Relaxed structures: CsMg4As3

In CsMg4As3, every As atom was replaced by P, Sb or Bi. Each began in the structure of CsMg4As3, and the atoms and the lattice relaxed within its symmetry.

CsMg4As3 (P4/mmm), relaxed in PBEsol+D3(BJ) (VASP):
{"group": "P4/mmm", "cell": {"a": 4.392, "c": 10.321}, "sites": [["As", "1b", 0, 0, 0.5], ["As", "2h", 0.5, 0.5, 0.206], ["Cs", "1a", 0, 0, 0], ["Mg", "4i", 0, 0.5, 0.3393]]}

CsMg4As3 (P4/mmm), relaxed in vdW-DF3-opt1 (Quantum ESPRESSO):
{"group": "P4/mmm", "cell": {"a": 4.445, "c": 10.594}, "sites": [["As", "1b", 0, 0, 0.5], ["As", "2h", 0.5, 0.5, 0.2131], ["Cs", "1a", 0, 0, 0], ["Mg", "4i", 0, 0.5, 0.3414]]}

CsMg4As3 (P4/mmm), relaxed in rSCAN (VASP):
{"group": "P4/mmm", "cell": {"a": 4.467, "c": 10.827}, "sites": [["As", "1b", 0, 0, 0.5], ["As", "2h", 0.5, 0.5, 0.2217], ["Cs", "1a", 0, 0, 0], ["Mg", "4i", 0, 0.5, 0.3449]]}

CsMg4As3 (P4/mmm), relaxed in LDA (SIESTA):
{"group": "P4/mmm", "cell": {"a": 4.427, "c": 10.428}, "sites": [["As", "1b", 0, 0, 0.5], ["As", "2h", 0.5, 0.5, 0.2077], ["Cs", "1a", 0, 0, 0], ["Mg", "4i", 0, 0.5, 0.3397]]}

CsMg4P3 (P4/mmm), relaxed in vdW-DF3-opt1 (Quantum ESPRESSO):
{"group": "P4/mmm", "cell": {"a": 4.35, "c": 10.374}, "sites": [["Cs", "1a", 0, 0, 0], ["Mg", "4i", 0, 0.5, 0.3431], ["P", "1b", 0, 0, 0.5], ["P", "2h", 0.5, 0.5, 0.2198]]}

CsMg4P3 (P4/mmm), relaxed in rSCAN (VASP):
{"group": "P4/mmm", "cell": {"a": 4.361, "c": 10.561}, "sites": [["Cs", "1a", 0, 0, 0], ["Mg", "4i", 0, 0.5, 0.3464], ["P", "1b", 0, 0, 0.5], ["P", "2h", 0.5, 0.5, 0.2287]]}

CsMg4P3 (P4/mmm), relaxed in LDA (SIESTA):
{"group": "P4/mmm", "cell": {"a": 4.329, "c": 10.19}, "sites": [["Cs", "1a", 0, 0, 0], ["Mg", "4i", 0, 0.5, 0.3413], ["P", "1b", 0, 0, 0.5], ["P", "2h", 0.5, 0.5, 0.2148]]}

CsMg4Sb3 (P4/mmm), relaxed in PBEsol (our DFT code):
{"group": "P4/mmm", "cell": {"a": 4.705, "c": 11.289}, "sites": [["Cs", "1a", 0, 0, 0], ["Mg", "4i", 0, 0.5, 0.339], ["Sb", "1b", 0, 0, 0.5], ["Sb", "2h", 0.5, 0.5, 0.2013]]}

CsMg4Sb3 (P4/mmm), relaxed in vdW-DF3-opt1 (Quantum ESPRESSO):
{"group": "P4/mmm", "cell": {"a": 4.702, "c": 11.265}, "sites": [["Cs", "1a", 0, 0, 0], ["Mg", "4i", 0, 0.5, 0.3382], ["Sb", "1b", 0, 0, 0.5], ["Sb", "2h", 0.5, 0.5, 0.2003]]}

CsMg4Sb3 (P4/mmm), relaxed in rSCAN (VASP):
{"group": "P4/mmm", "cell": {"a": 4.738, "c": 11.552}, "sites": [["Cs", "1a", 0, 0, 0], ["Mg", "4i", 0, 0.5, 0.3422], ["Sb", "1b", 0, 0, 0.5], ["Sb", "2h", 0.5, 0.5, 0.2099]]}

CsMg4Sb3 (P4/mmm), relaxed in LDA (SIESTA):
{"group": "P4/mmm", "cell": {"a": 4.663, "c": 11.08}, "sites": [["Cs", "1a", 0, 0, 0], ["Mg", "4i", 0, 0.5, 0.3368], ["Sb", "1b", 0, 0, 0.5], ["Sb", "2h", 0.5, 0.5, 0.1954]]}

CsMg4Bi3 (P4/mmm), relaxed in PBEsol+D3(BJ) (VASP):
{"group": "P4/mmm", "cell": {"a": 4.717, "c": 11.085}, "sites": [["Bi", "1b", 0, 0, 0.5], ["Bi", "2h", 0.5, 0.5, 0.1838], ["Cs", "1a", 0, 0, 0], ["Mg", "4i", 0, 0.5, 0.3334]]}

CsMg4Bi3 (P4/mmm), relaxed in vdW-DF3-opt1 (Quantum ESPRESSO):
{"group": "P4/mmm", "cell": {"a": 4.792, "c": 11.411}, "sites": [["Bi", "1b", 0, 0, 0.5], ["Bi", "2h", 0.5, 0.5, 0.1926], ["Cs", "1a", 0, 0, 0], ["Mg", "4i", 0, 0.5, 0.336]]}

CsMg4Bi3 (P4/mmm), relaxed in rSCAN (VASP):
{"group": "P4/mmm", "cell": {"a": 4.829, "c": 11.732}, "sites": [["Bi", "1b", 0, 0, 0.5], ["Bi", "2h", 0.5, 0.5, 0.2019], ["Cs", "1a", 0, 0, 0], ["Mg", "4i", 0, 0.5, 0.34]]}

CsMg4Bi3 (P4/mmm), relaxed in LDA (SIESTA):
{"group": "P4/mmm", "cell": {"a": 4.747, "c": 11.237}, "sites": [["Bi", "1b", 0, 0, 0.5], ["Bi", "2h", 0.5, 0.5, 0.1872], ["Cs", "1a", 0, 0, 0], ["Mg", "4i", 0, 0.5, 0.3343]]}

CsMg4P3 (P4/mmm), held on the lattice of CsMg4As3, relaxed in r2SCAN (our DFT code):
{"group": "P4/mmm", "cell": {"a": 4.474, "c": 10.821}, "sites": [["Cs", "1a", 0, 0, 0], ["Mg", "4i", 0, 0.5, 0.3493], ["P", "1b", 0, 0, 0.5], ["P", "2h", 0.5, 0.5, 0.2373]]}

CsMg4P3 (P4/mmm), held on the lattice of CsMg4As3, relaxed in PBEsol (our DFT code):
{"group": "P4/mmm", "cell": {"a": 4.455, "c": 10.637}, "sites": [["Cs", "1a", 0, 0, 0], ["Mg", "4i", 0, 0.5, 0.3473], ["P", "1b", 0, 0, 0.5], ["P", "2h", 0.5, 0.5, 0.231]]}

CsMg4P3 (P4/mmm), held on the lattice of CsMg4As3, relaxed in vdW-DF3-opt1 (Quantum ESPRESSO):
{"group": "P4/mmm", "cell": {"a": 4.444, "c": 10.592}, "sites": [["Cs", "1a", 0, 0, 0], ["Mg", "4i", 0, 0.5, 0.346], ["P", "1b", 0, 0, 0.5], ["P", "2h", 0.5, 0.5, 0.2281]]}

CsMg4P3 (P4/mmm), held on the lattice of CsMg4As3, relaxed in rSCAN (VASP):
{"group": "P4/mmm", "cell": {"a": 4.467, "c": 10.828}, "sites": [["Cs", "1a", 0, 0, 0], ["Mg", "4i", 0, 0.5, 0.3497], ["P", "1b", 0, 0, 0.5], ["P", "2h", 0.5, 0.5, 0.2383]]}

CsMg4P3 (P4/mmm), held on the lattice of CsMg4As3, relaxed in LDA (SIESTA):
{"group": "P4/mmm", "cell": {"a": 4.427, "c": 10.428}, "sites": [["Cs", "1a", 0, 0, 0], ["Mg", "4i", 0, 0.5, 0.3446], ["P", "1b", 0, 0, 0.5], ["P", "2h", 0.5, 0.5, 0.2238]]}
